Relaxed structures from a DFT study of Al on Si's site in a stack of amorphous SiO2 between W(110) electrodes with 1.8 more O per nm²

They can include metastable forms and reference structures, such as a clean host or a free molecule. Learned potentials proposed many of the starting structures, and made any amorphous part.

A periodic cell (AlO88Si41W80), relaxed in r2SCAN:
210
Lattice="10.3903 0 0 -0.9665 10.9352 0 -0.2517 0.1854 28.5245" pbc="T T T"
W 4.747 1.253 0.03
W 9.836 2.657 0.043
W 7.148 3.42 0.001
W 4.092 9.566 0.048
W 9.171 10.779 0.022
W 1.88 4.687 0.069
W 6.994 6.135 0.062
W 1.544 7.523 0.057
W 9.428 8.05 0.067
W 3.534 0.329 2.184
W 0.902 0.967 2.198
W 8.626 1.672 2.166
W 5.974 2.388 2.204
W 3.323 3.037 2.204
W 0.653 3.691 2.204
W 8.404 4.394 2.191
W 5.714 5.087 2.188
W 3.088 5.779 2.196
W 0.43 6.428 2.213
W 8.157 7.105 2.169
W 5.485 7.836 2.2
W 2.841 8.53 2.195
W 0.186 9.18 2.221
W 7.902 9.86 2.162
W 5.251 10.581 2.236
W 7.417 0.649 4.442
W 2.119 2.009 4.437
W 7.179 3.371 4.431
W 4.511 4.072 4.45
W 1.868 4.738 4.444
W 9.594 5.426 4.415
W 6.935 6.102 4.424
W 4.271 6.81 4.425
W 1.638 7.466 4.431
W 9.351 8.172 4.42
W 6.697 8.842 4.419
W 1.386 10.217 4.431
W 9.11 10.913 4.441
W 4.757 1.333 4.458
W 9.83 2.692 4.452
W 4.021 9.549 4.452
W 5.73 5.095 6.636
W 8.144 7.149 6.609
W 5.478 7.824 6.649
W 0.198 9.162 6.608
W 3.554 0.312 6.718
W 0.882 0.978 6.701
W 8.63 1.699 6.717
W 5.973 2.349 6.731
W 3.309 3.034 6.715
W 0.668 3.713 6.656
W 8.382 4.41 6.675
W 3.067 5.792 6.723
W 0.415 6.438 6.66
W 2.827 8.496 6.683
W 7.899 9.902 6.665
W 5.246 10.566 6.693
W 9.411 8.219 8.735
W 1.783 4.805 8.823
W 9.628 5.429 8.799
W 6.98 6.176 8.848
W 6.667 8.856 8.757
W 2.071 2.026 8.941
W 9.818 2.736 8.914
W 7.116 3.409 8.886
W 4.576 4.124 8.919
W 4.23 6.776 8.89
W 4.053 9.43 8.868
W 1.409 10.076 8.851
W 9.166 10.835 8.853
W 7.361 0.639 9.037
W 4.718 1.262 8.969
W 1.523 7.491 9.358
O 2.979 0.511 10.061
O 3.805 2.67 10.204
O 3.334 5.153 10.298
O 0.419 1.524 10.352
O 8.219 2.36 10.357
O 5.907 3.9 10.598
Si 7.998 7.6 10.7
Si 5.991 10.022 10.897
Si 6.741 5.24 11.191
O 1.196 7.403 11.229
O 6.953 8.75 11.367
Al 3.297 3.786 11.543
O 4.544 9.761 11.625
Si 0.698 2.005 11.946
O 1.738 3.19 11.923
O 8.954 7.1 11.937
Si 8.232 2.872 11.967
O 7.982 4.451 11.974
O 5.891 5.93 12.412
Si 0.053 7.522 12.398
O 9.678 2.498 12.541
O 1.149 0.733 12.791
O 7.138 2.108 12.841
O 2.258 10.071 12.783
O -0.097 9.063 12.873
O 4.123 4.101 12.993
Si 3.826 10.087 13.039
Si 0.787 10.31 13.37
O 5.226 0.6 13.564
Si 4.978 5.301 13.6
O 0.485 6.578 13.649
Si 6.56 1.301 14.106
O 4.296 9.017 14.127
O 4.024 6.435 14.232
O 7.661 0.222 14.632
O 5.88 4.814 14.844
Si 3.747 7.8 15.01
O 0.799 10.372 14.986
Si 0.796 7.024 15.173
O 2.153 7.898 15.202
O 6.12 2.235 15.33
O -0.346 8.033 15.702
Si 6.131 3.714 15.969
O 8.827 10.255 16.004
Si 8.431 0.133 16.061
Si -0.114 9.59 16.077
O 0.914 5.794 16.176
O 8.751 1.624 16.529
O 7.636 4.02 16.494
O 4.429 7.966 16.457
O -0.106 3.586 16.973
O 5.013 3.707 17.146
O 6.55 10.325 17.15
Si 8.77 3.081 17.163
Si 0.922 4.752 17.388
O 0.604 9.667 17.521
O 2.444 4.258 17.554
O 5.218 0.314 18.025
Si 4.213 7.881 18.047
Si 3.761 3.579 18.175
O 4.783 6.431 18.437
O 2.645 8.141 18.431
Si 5.603 10.437 18.42
O 3.363 2.054 18.518
O 8.365 2.999 18.714
O 0.376 5.376 18.785
O 5.146 8.944 18.842
Si 1.465 9.214 18.807
Si 4.132 0.79 19.139
O 2.131 10.537 19.456
O 4.228 4.245 19.589
O 6.758 4.997 19.626
O 7.273 0.269 19.67
Si 5.224 5.52 19.691
O 0.457 8.598 19.911
Si 7.805 3.807 19.985
Si 0.183 5.016 20.352
O 4.965 1.162 20.483
O 9.1 4.444 20.7
Si 6.547 1.169 20.824
O 1.349 3.961 20.775
O 7.074 2.697 20.899
O 4.983 6.404 21.007
O 0.337 6.337 21.241
Si 0.27 7.932 21.373
O 9.243 8.362 22.029
O 4.108 8.76 21.991
Si 1.985 3.671 22.234
Si 5.105 7.485 22.189
O 6.86 0.504 22.262
O 2.911 2.345 22.32
O 6.655 7.896 22.334
O 1.493 8.325 22.34
O 2.413 10.744 22.549
O 2.889 4.923 22.683
O 9.278 1.493 22.841
Si 2.76 9.196 22.797
Si 7.997 8.444 23.05
O 0.723 3.443 23.241
Si 8.077 0.494 23.313
Si 2.853 1.095 23.358
O 4.583 6.765 23.531
O 7.723 9.962 23.493
O 1.28 0.948 23.801
Si 0.095 2.058 23.786
Si 3.79 5.424 23.915
O 4.915 4.336 24.332
O 8.337 7.625 24.41
O 2.974 8.943 24.379
O 3.767 1.263 24.689
O 7.548 1.015 24.765
O 7.392 3.628 24.921
O 9.752 2.372 25.21
O 2.821 5.72 25.153
Si 6.106 4.478 25.405
Si 8.158 2.327 25.482
O 6.579 6.027 25.541
Si 7.939 6.882 25.775
Si 2.557 8.887 25.915
Si 3.383 1.05 26.286
O 9.134 5.954 26.349
O 1.572 7.622 26.29
O 1.809 10.31 26.298
O 1.933 1.873 26.415
Si 2.208 6.02 26.619
O 5.593 3.932 26.841
O 3.894 8.6 26.826
O 7.575 7.903 27.047
O 7.956 2.34 27.122
O 7.301 10.616 27.34
W 9.411 5.536 28.241
W 1.802 2.201 28.292
W 7.097 0.847 28.492
W 4.274 4.357 28.467
W 4.094 7.011 28.496
W 6.472 9.108 28.477
W 1.119 10.392 28.508

A periodic cell (AlO88Si41W80), relaxed in r2SCAN:
210
Lattice="10.3903 0 0 -0.9665 10.9352 0 -0.2517 0.1854 28.5245" pbc="T T T"
W 7.128 3.387 0.023
W 4.324 6.793 0.003
W 1.353 10.174 0.018
W 4.726 1.217 0.058
W 9.811 2.62 0.066
W 1.859 4.66 0.085
W 6.973 6.1 0.094
W 1.529 7.492 0.08
W 9.41 8.012 0.097
W 4.065 9.529 0.083
W 9.152 10.749 0.052
W 3.511 0.292 2.218
W 0.882 0.928 2.234
W 8.605 1.634 2.192
W 5.953 2.349 2.231
W 3.304 3.004 2.23
W 0.636 3.656 2.225
W 8.383 4.357 2.217
W 5.693 5.056 2.215
W 3.061 5.749 2.223
W 0.406 6.391 2.24
W 8.14 7.073 2.205
W 5.463 7.8 2.234
W 2.818 8.493 2.236
W 7.88 9.822 2.2
W 0.166 9.144 2.256
W 5.229 10.544 2.267
W 9.58 5.395 4.437
W 7.395 0.612 4.472
W 4.739 1.298 4.487
W 2.095 1.97 4.472
W 9.815 2.65 4.478
W 7.16 3.338 4.451
W 4.486 4.035 4.472
W 1.844 4.705 4.467
W 6.917 6.067 4.458
W 4.251 6.772 4.458
W 1.611 7.441 4.477
W 9.34 8.136 4.463
W 6.679 8.808 4.455
W 3.999 9.52 4.488
W 1.36 10.183 4.487
W 9.097 10.868 4.475
W 8.615 1.645 6.731
W 5.949 2.308 6.748
W 3.285 2.99 6.736
W 0.634 3.68 6.677
W 8.358 4.36 6.693
W 5.707 5.061 6.678
W 3.027 5.746 6.743
W 0.383 6.41 6.698
W 8.129 7.115 6.659
W 5.438 7.791 6.669
W 2.804 8.465 6.718
W 0.176 9.119 6.723
W 7.902 9.859 6.676
W 5.224 10.533 6.746
W 3.535 0.264 6.77
W 0.871 0.941 6.751
W 9.592 5.375 8.79
W 6.903 6.115 8.844
W 6.692 8.758 8.797
W 9.757 2.675 8.924
W 7.178 3.379 8.853
W 1.775 4.752 8.855
W 4.154 6.802 8.854
W 9.329 8.123 8.897
W 1.461 10.117 8.901
W 9.113 10.765 8.883
W 7.356 0.593 9.042
W 2.027 2.058 8.966
W 4.516 3.962 8.951
W 4.07 9.422 8.974
W 4.751 1.33 9.084
W 1.565 7.496 9.223
O 3.005 0.662 10.105
O 0.289 1.326 10.332
O 6.247 4.648 10.301
O 3.394 5.124 10.284
O 8.205 2.482 10.495
O 4.533 2.743 10.633
Si 6.056 9.882 10.917
Si 7.532 7.763 10.966
O 1.388 7.465 11.163
O 1.907 2.944 11.311
O 9.194 7.615 11.263
O 4.423 9.601 11.379
Al 3.405 3.776 11.529
Si 6.866 5.557 11.586
Si 0.753 1.955 11.804
O 6.922 8.923 12.017
Si 8.377 3.008 12.058
O 8.026 4.582 12.186
Si 0.157 7.697 12.18
O 9.921 2.774 12.446
O 5.66 5.824 12.619
O 0.091 9.185 12.798
O 1.205 0.854 12.857
Si 3.95 9.968 12.899
O 2.406 10.344 12.946
O 7.463 2.207 13.092
O 3.6 4.303 13.133
O 5.752 0.339 13.288
O 0.214 6.651 13.444
Si 0.883 10.43 13.422
Si 4.758 5.169 13.8
O 4.332 8.792 13.924
Si 6.87 1.117 14.112
O 8.025 0.114 14.651
O 5.73 4.258 14.676
O 4.218 6.31 14.79
O 2.107 7.828 14.813
Si 0.72 7.01 14.957
Si 3.704 7.804 15.022
O 0.745 10.429 15.031
O 6.178 1.815 15.4
O -0.322 8.037 15.627
Si 6.072 3.344 15.927
O 0.932 5.802 15.99
Si -0.04 9.543 16.14
Si 7.589 11.008 16.183
O 7.55 3.826 16.388
O 8.898 10.139 16.387
O 4.098 8.299 16.504
O 8.901 1.562 16.626
O -0.175 3.688 16.845
Si 8.768 3.062 17.125
O 4.961 3.449 17.093
O 6.464 10.378 17.132
Si 0.922 4.789 17.244
O 2.424 4.212 17.375
O 0.82 9.537 17.498
O 5.153 0.377 18.06
Si 3.691 3.536 18.104
Si 4.169 7.967 18.083
O 4.857 6.518 18.264
Si 5.551 10.511 18.426
O 3.24 2.067 18.601
O 8.377 3.063 18.677
O 0.454 5.394 18.684
O 2.663 8.068 18.7
O 5.123 9.015 18.867
Si 1.498 9.193 18.913
Si 4.081 0.833 19.198
O 4.173 4.344 19.429
O 6.726 5.034 19.54
Si 5.202 5.589 19.549
O 2.129 10.545 19.538
O 7.246 0.358 19.651
Si 7.801 3.88 19.932
O 0.384 8.676 19.96
Si 0.22 5.049 20.259
O 4.948 1.259 20.503
O 9.1 4.561 20.598
O 1.329 3.951 20.732
Si 6.537 1.254 20.821
O 7.091 2.777 20.875
O 4.917 6.471 20.863
O 0.419 6.358 21.154
Si 0.254 7.933 21.394
O 4.085 8.756 22.001
Si 5.068 7.461 22.125
O 9.217 8.274 22.069
Si 1.938 3.649 22.206
O 6.834 0.571 22.25
O 2.864 2.322 22.309
O 6.629 7.833 22.285
O 1.465 8.333 22.37
O 2.409 10.737 22.587
O 2.843 4.889 22.684
O 9.263 1.455 22.838
Si 2.748 9.186 22.827
Si 7.94 8.393 23.047
O 0.667 3.424 23.2
Si 8.047 0.476 23.303
Si 2.83 1.093 23.377
O 4.573 6.693 23.445
O 7.649 9.922 23.434
O 1.258 0.944 23.821
Si 0.065 2.043 23.785
Si 3.758 5.391 23.906
O 4.866 4.298 24.355
O 8.249 7.608 24.433
O 2.976 8.907 24.401
O 3.739 1.275 24.71
O 7.542 0.975 24.771
O 7.341 3.586 24.935
O 9.72 2.37 25.203
O 2.815 5.743 25.15
Si 6.058 4.436 25.43
Si 8.129 2.298 25.494
O 6.529 5.986 25.567
Si 7.886 6.847 25.801
Si 2.55 8.863 25.94
Si 3.361 1.029 26.308
O 1.558 7.604 26.317
O 1.801 10.289 26.307
O 1.905 1.844 26.442
O 9.09 5.926 26.366
Si 2.194 5.995 26.629
O 5.558 3.883 26.868
O 3.886 8.576 26.851
O 7.934 2.304 27.134
O 7.536 7.862 27.081
O 7.283 10.575 27.372
W 1.778 2.161 28.316
W 9.391 5.505 28.261
W 7.08 0.812 28.52
W 4.251 4.325 28.5
W 6.45 9.071 28.514

A periodic cell (AlO88Si41W80), relaxed in r2SCAN:
210
Lattice="10.3903 0 0 -0.9665 10.9352 0 -0.2517 0.1854 28.5245" pbc="T T T"
W 7.409 0.708 0.017
W 4.801 1.279 0.047
W 7.21 3.473 0.046
W 4.573 4.22 0
W 4.397 6.861 0.021
W 6.772 8.962 0.007
W 1.422 10.242 0.03
W 9.888 2.701 0.088
W 1.933 4.732 0.103
W 7.064 6.184 0.127
W 1.6 7.556 0.104
W 9.48 8.09 0.122
W 4.136 9.591 0.081
W 9.223 10.822 0.074
W 3.596 0.369 2.22
W 0.965 1.014 2.249
W 8.689 1.718 2.216
W 6.036 2.43 2.246
W 3.387 3.082 2.243
W 0.715 3.74 2.249
W 8.468 4.442 2.245
W 5.778 5.134 2.245
W 8.215 7.154 2.238
W 2.903 8.57 2.248
W 7.96 9.904 2.221
W 3.146 5.827 2.25
W 0.488 6.473 2.269
W 5.547 7.878 2.259
W 0.245 9.221 2.278
W 5.312 10.621 2.281
W 7.496 0.689 4.492
W 4.83 1.383 4.494
W 2.186 2.052 4.487
W 9.898 2.743 4.508
W 7.252 3.422 4.485
W 4.583 4.118 4.5
W 1.933 4.785 4.496
W 9.661 5.481 4.48
W 7.014 6.146 4.5
W 4.347 6.849 4.485
W 1.7 7.515 4.502
W 9.422 8.217 4.501
W 6.773 8.879 4.489
W 4.097 9.591 4.501
W 1.454 10.26 4.485
W 9.183 10.954 4.496
W 3.644 0.345 6.743
W 0.974 1.019 6.741
W 6.071 2.385 6.744
W 0.737 3.764 6.711
W 5.802 5.12 6.732
W 8.238 7.188 6.736
W 5.574 7.842 6.713
W 2.909 8.54 6.736
W 0.262 9.224 6.721
W 7.993 9.943 6.739
W 5.342 10.583 6.731
W 8.723 1.73 6.765
W 3.4 3.076 6.751
W 8.459 4.453 6.767
W 3.157 5.808 6.769
W 0.48 6.505 6.754
W 4.886 1.259 8.921
W 7.253 3.43 8.884
W 1.901 4.815 8.909
W 9.73 5.433 8.945
W 9.443 8.257 8.939
W 6.79 8.838 8.878
W 4.165 9.454 8.941
W 1.529 10.239 8.943
W 9.295 10.844 8.884
W 2.161 2.081 8.951
W 9.918 2.801 8.989
W 4.703 3.966 9.039
W 4.326 6.786 8.953
W 1.661 7.58 8.988
W 7.484 0.629 9.107
W 6.96 6.105 9.067
O 3.291 0.827 10.104
O 2.74 6.291 10.134
O 2.871 3.649 10.217
O 8.285 2.31 10.421
O 0.626 1.728 10.455
O 0.069 7.154 10.561
Si 5.899 9.943 10.937
O 5.055 3.89 11.241
Si 7.263 7.63 11.161
Si 6.364 4.986 11.271
O 4.232 9.733 11.302
Si 8.339 2.805 12.039
Al 3.368 3.818 11.951
O 6.551 8.862 12.033
Si 0.801 2.013 12.106
O 7.558 4.189 12.108
O 8.463 7.187 12.193
Si -0.339 7.419 12.162
O 9.9 2.946 12.432
O 5.83 6.064 12.434
O 2.185 2.676 12.505
O 0.005 8.95 12.527
O 2.066 10.523 12.585
O 0.613 0.581 12.834
Si 3.615 10.18 12.754
O 7.687 1.734 13.033
O 3.494 5.055 13.143
O 5.425 0.542 13.18
Si 0.605 10.276 13.21
O 0.379 6.485 13.29
Si 4.895 5.603 13.697
O 3.83 9.091 13.902
Si 6.674 1.027 14.069
O 5.682 4.44 14.486
O 4.747 6.815 14.736
O 0.746 10.136 14.817
O 6.503 10.756 14.806
Si 0.73 6.771 14.863
O 2.195 7.411 15.013
Si 3.696 7.978 15.042
O 6.065 1.986 15.207
O -0.331 7.839 15.465
Si 6.066 3.516 15.721
O 0.642 5.484 15.813
Si -0.136 9.368 15.946
O 8.802 10.033 15.962
Si 7.449 10.859 16.12
O 7.602 3.861 16.153
O 8.745 1.476 16.359
O 4.051 8.556 16.511
O 4.994 3.655 16.93
Si 8.646 2.941 16.994
O -0.22 3.442 17.046
O 2.392 4.188 17.217
Si 0.844 4.646 17.17
O 0.601 9.445 17.381
O 6.71 10.258 17.412
Si 3.717 3.609 17.93
O 5.332 0.452 18.021
Si 4.093 8.062 18.054
O 4.811 6.618 18.175
O 3.354 2.109 18.396
O 8.003 2.89 18.474
Si 5.621 10.494 18.547
O 0.493 5.403 18.572
O 2.558 8.08 18.602
Si 1.399 9.22 18.77
Si 4.128 0.863 19.042
O 5.002 9.057 18.956
O 2.103 10.601 19.23
O 4.126 4.418 19.282
O 6.682 5.063 19.42
Si 5.166 5.651 19.436
O 7.228 0.294 19.843
Si 7.681 3.818 19.754
O 0.36 8.783 19.931
Si 0.166 5.05 20.128
O 9.086 4.394 20.297
O 4.865 1.232 20.449
O 1.314 4.041 20.705
O 6.976 2.815 20.812
O 4.901 6.497 20.783
Si 6.434 1.286 20.867
O 0.166 6.393 21.007
Si 0.193 7.968 21.324
O 4.07 8.76 21.989
Si 5.059 7.462 22.067
O 9.206 8.394 22.068
Si 1.899 3.66 22.169
O 6.626 7.817 22.244
O 2.794 2.305 22.252
O 1.467 8.232 22.284
O 6.678 0.731 22.364
O 2.3 10.692 22.54
O 2.831 4.855 22.71
O 9.186 1.477 22.848
Si 2.699 9.15 22.782
Si 7.901 8.448 23.02
O 0.611 3.429 23.138
Si 7.948 0.535 23.336
Si 2.774 1.077 23.326
O 4.572 6.674 23.382
O 7.499 9.958 23.395
O 1.208 0.954 23.801
Si 0.021 2.058 23.754
Si 3.759 5.397 23.903
O 4.874 4.333 24.405
O 8.243 7.691 24.422
O 2.919 8.907 24.369
O 3.71 1.267 24.644
O 7.534 1.016 24.84
O 7.364 3.636 24.953
O 2.826 5.803 25.143
O 9.733 2.406 25.195
Si 6.089 4.498 25.449
Si 8.15 2.349 25.518
O 6.567 6.046 25.565
Si 7.917 6.924 25.798
Si 2.579 8.914 25.931
Si 3.406 1.075 26.269
O 1.597 7.658 26.349
O 1.837 10.341 26.315
O 1.969 1.915 26.446
O 9.136 6.015 26.367
Si 2.226 6.051 26.629
O 3.927 8.656 26.831
O 5.62 3.954 26.905
O 7.581 7.929 27.092
O 7.999 2.385 27.163
O 7.355 10.654 27.393
W 1.85 2.234 28.32
W 9.465 5.586 28.258

A periodic cell (AlO88Si41W80), relaxed in r2SCAN:
210
Lattice="10.3903 0 0 -0.9665 10.9352 0 -0.2517 0.1854 28.5245" pbc="T T T"
W 4.739 1.245 0.028
W 9.829 2.651 0.033
W 1.54 7.519 0.048
W 4.077 9.558 0.046
W 9.163 10.776 0.015
W 1.869 4.687 0.056
W 6.981 6.128 0.055
W 9.42 8.043 0.06
W 3.521 0.319 2.181
W 0.891 0.957 2.193
W 8.611 1.665 2.155
W 5.961 2.382 2.197
W 3.313 3.034 2.193
W 0.643 3.684 2.191
W 8.391 4.386 2.182
W 5.702 5.087 2.182
W 3.074 5.777 2.191
W 0.416 6.42 2.206
W 8.146 7.102 2.163
W 5.474 7.829 2.196
W 2.826 8.522 2.197
W 0.173 9.171 2.215
W 7.889 9.852 2.16
W 5.238 10.572 2.228
W 7.402 0.642 4.433
W 4.743 1.325 4.443
W 2.101 2.001 4.422
W 9.82 2.682 4.441
W 7.163 3.369 4.42
W 4.496 4.064 4.444
W 1.853 4.738 4.429
W 9.582 5.426 4.395
W 6.921 6.096 4.427
W 4.256 6.8 4.428
W 1.622 7.466 4.434
W 9.34 8.164 4.419
W 6.682 8.834 4.415
W 4.01 9.54 4.449
W 1.367 10.211 4.441
W 9.098 10.897 4.426
W 0.634 3.718 6.623
W 8.125 7.135 6.612
W 0.188 9.153 6.644
W 7.904 9.904 6.646
W 3.546 0.288 6.708
W 0.873 0.975 6.705
W 8.619 1.674 6.691
W 5.955 2.331 6.709
W 3.29 3.022 6.672
W 8.357 4.403 6.666
W 5.702 5.087 6.659
W 3.035 5.777 6.717
W 0.397 6.436 6.656
W 5.457 7.808 6.654
W 2.812 8.486 6.689
W 5.223 10.565 6.689
W 6.658 8.838 8.715
W 1.995 2.024 8.834
W 7.171 3.411 8.781
W 1.8 4.746 8.837
W 9.614 5.435 8.776
W 4.165 6.815 8.849
W 9.353 8.193 8.777
W 9.77 2.736 8.887
W 4.463 3.996 8.893
W 6.985 6.215 8.91
W 4.069 9.449 8.908
W 1.437 10.113 8.86
W 9.118 10.794 8.873
W 7.361 0.641 9.03
W 4.728 1.326 9.016
W 1.504 7.492 9.305
O 2.969 0.688 10.027
O 6.168 4.575 10.217
O 0.396 1.5 10.286
O 3.358 5.091 10.299
O 8.181 2.413 10.379
O 4.468 2.702 10.514
Si 7.938 7.786 10.843
Si 6.06 9.951 10.892
O 1.222 7.383 11.194
Si 6.944 5.524 11.39
O 4.527 9.744 11.522
Al 3.451 3.719 11.558
O 7.034 8.891 11.735
O 1.906 3.04 11.808
Si 0.753 1.973 11.866
Si 8.306 2.926 11.963
O 8.035 4.506 12.031
O 8.995 7.153 11.961
Si 0.119 7.511 12.392
O 9.793 2.622 12.454
O 5.937 6.011 12.549
O 1.063 0.69 12.754
O 2.298 10.213 12.771
O 7.26 2.191 12.909
O 0.013 9.041 12.887
O 4.16 4.159 13.036
Si 3.872 10.108 12.963
Si 0.817 10.338 13.366
O 5.374 0.592 13.466
O 0.541 6.557 13.643
Si 4.997 5.329 13.696
O 4.303 9.015 14.05
Si 6.651 1.308 14.106
O 4.048 6.445 14.349
O 7.753 0.244 14.645
O 5.911 4.8 14.905
Si 3.76 7.863 15.019
O 0.807 10.416 14.981
Si 0.829 7.043 15.161
O 2.164 7.955 15.181
O 6.135 2.202 15.335
O -0.323 8.05 15.671
Si 6.142 3.67 16.004
Si 8.472 0.134 16.096
Si -0.075 9.598 16.075
O 8.861 10.249 16.074
O 0.968 5.84 16.196
O 7.637 3.983 16.542
O 4.426 8.096 16.465
O 8.79 1.613 16.6
O -0.092 3.621 16.928
O 6.542 10.328 17.143
Si 8.808 3.084 17.194
O 5.013 3.656 17.164
Si 0.938 4.77 17.385
O 0.671 9.655 17.505
O 2.451 4.253 17.556
O 5.219 0.326 18.037
Si 4.238 7.914 18.053
Si 3.758 3.573 18.192
O 4.828 6.452 18.383
Si 5.611 10.457 18.425
O 2.672 8.13 18.469
O 3.351 2.058 18.565
O 8.461 3.038 18.76
O 0.374 5.368 18.787
Si 1.492 9.21 18.818
O 5.164 8.966 18.87
Si 4.139 0.794 19.163
O 2.148 10.532 19.48
O 4.231 4.283 19.58
O 6.771 5.007 19.603
O 7.294 0.307 19.655
Si 5.242 5.547 19.657
O 0.457 8.606 19.904
Si 7.829 3.839 20.002
Si 0.191 5.028 20.361
O 4.984 1.173 20.497
O 9.095 4.506 20.742
Si 6.569 1.191 20.823
O 1.341 3.953 20.779
O 7.088 2.722 20.9
O 4.993 6.446 20.961
O 0.392 6.35 21.237
Si 0.285 7.942 21.37
O 9.254 8.349 22.026
O 4.117 8.779 21.986
Si 1.988 3.68 22.237
Si 5.115 7.502 22.165
O 6.888 0.513 22.251
O 2.92 2.358 22.324
O 6.665 7.911 22.314
O 1.5 8.355 22.335
O 2.432 10.763 22.555
O 2.891 4.938 22.673
O 9.296 1.502 22.843
Si 2.773 9.214 22.796
Si 8.005 8.443 23.043
Si 8.099 0.496 23.308
O 0.734 3.456 23.255
Si 2.865 1.11 23.364
O 4.602 6.765 23.5
O 7.746 9.964 23.485
O 1.292 0.96 23.806
Si 0.106 2.069 23.796
Si 3.797 5.436 23.902
O 4.911 4.338 24.323
O 8.325 7.618 24.403
O 2.985 8.944 24.375
O 3.779 1.277 24.695
O 7.56 1.01 24.759
O 7.383 3.624 24.918
O 2.836 5.749 25.142
O 9.752 2.381 25.214
Si 6.096 4.472 25.403
Si 8.156 2.327 25.479
O 6.568 6.022 25.546
Si 7.93 6.877 25.771
Si 2.558 8.887 25.91
Si 3.383 1.049 26.286
O 9.122 5.948 26.345
O 1.565 7.627 26.282
O 1.811 10.311 26.288
O 1.932 1.873 26.408
Si 2.197 6.02 26.604
O 5.578 3.919 26.835
O 3.895 8.595 26.82
O 7.568 7.902 27.04
O 7.946 2.335 27.118
O 7.294 10.607 27.336
W 9.401 5.533 28.24
W 1.792 2.193 28.283
W 7.089 0.84 28.488
W 6.884 3.602 28.519
W 4.262 4.354 28.464
W 4.082 7.008 28.491
W 6.459 9.099 28.471
W 1.11 10.388 28.505
